Relaxed structures: Si/Si0.75Ge0.21875Sn0.03125 on Si(001)

Each layer is strained to the substrate's lattice, and an alloy is one quasirandom cell.

A superlattice of the two layers (Ge9Si86Sn), relaxed in r2SCAN:
96
Lattice="7.682 0 0 0 7.682 0 0 0 32.9902" pbc="T T T"
Si 3.839 3.836 0.64
Si 3.84 0.005 0.651
Si 7.681 0.026 0.661
Si 0 3.814 0.666
Si 1.922 0.006 2.015
Si 5.759 0.007 2.016
Si 1.925 3.835 2.014
Si 5.755 3.834 2.013
Si 1.925 1.921 3.382
Si 5.756 1.921 3.383
Si 1.92 5.761 3.37
Si 5.761 5.761 3.369
Si 0 1.921 4.737
Si 3.841 1.92 4.747
Si 0 5.761 4.732
Si 3.841 5.761 4.733
Si 0 3.842 6.097
Si 3.841 3.844 6.1
Si 0 7.681 6.097
Si 3.841 7.679 6.1
Si 1.919 3.842 7.46
Si 5.763 3.842 7.46
Si 1.92 7.68 7.46
Si 5.762 7.68 7.46
Si 1.921 1.92 8.82
Si 5.762 1.92 8.82
Si 1.92 5.761 8.822
Si 5.763 5.761 8.822
Si 0.001 1.919 10.183
Si 3.842 1.923 10.182
Si 0.001 5.763 10.183
Si 3.842 5.759 10.182
Si 0.001 3.842 11.54
Si 3.842 3.841 11.549
Si 0.001 7.681 11.547
Si 3.842 7.681 11.538
Si 1.916 3.842 12.906
Si 5.768 3.842 12.907
Si 1.927 7.68 12.904
Si 5.757 7.68 12.903
Si 1.921 1.918 14.264
Si 5.764 1.918 14.262
Si 1.923 5.763 14.27
Si 5.762 5.764 14.27
Si 0.001 1.905 15.625
Si 3.843 1.943 15.617
Si 3.842 5.739 15.631
Si 0.002 5.776 15.631
Si 0.003 0.003 17.022
Ge 3.842 0.007 17.017
Si 0.001 3.837 16.953
Si 3.844 3.833 17.007
Si 1.891 3.832 18.334
Si 5.795 3.835 18.339
Si 1.9 0.009 18.413
Si 5.785 0.007 18.409
Si 5.793 1.949 19.748
Si 1.915 5.729 19.711
Si 5.773 5.735 19.718
Si 1.895 1.953 19.752
Si 3.841 5.637 21.024
Si 3.847 2.044 21.051
Si 0 1.932 21.171
Ge 0.006 5.755 21.158
Si 3.846 3.853 22.524
Sn 3.824 7.67 22.506
Si 0.02 0.021 22.555
Si 7.678 3.825 22.563
Si 1.922 3.845 23.898
Si 5.76 3.869 23.922
Si 1.816 7.681 24.016
Ge 5.866 7.652 24.04
Ge 1.922 1.952 25.352
Ge 5.755 1.977 25.377
Ge 1.892 5.731 25.371
Si 5.783 5.706 25.395
Si 3.858 5.73 26.739
Ge 0.002 1.957 26.833
Si 3.833 1.951 26.761
Si 7.659 5.724 26.807
Si 3.837 3.843 28.143
Ge 3.843 7.68 28.128
Si 0.001 3.873 28.23
Si 7.676 7.651 28.163
Si 1.94 3.848 29.544
Si 5.739 3.842 29.541
Si 1.904 7.674 29.531
Si 5.774 7.68 29.54
Si 1.92 1.917 30.895
Si 5.759 1.919 30.903
Si 1.95 5.765 30.897
Si 5.729 5.762 30.894
Si 0 1.923 32.266
Si 3.838 1.914 32.265
Si 3.841 5.768 32.282
Ge 7.68 5.758 32.272
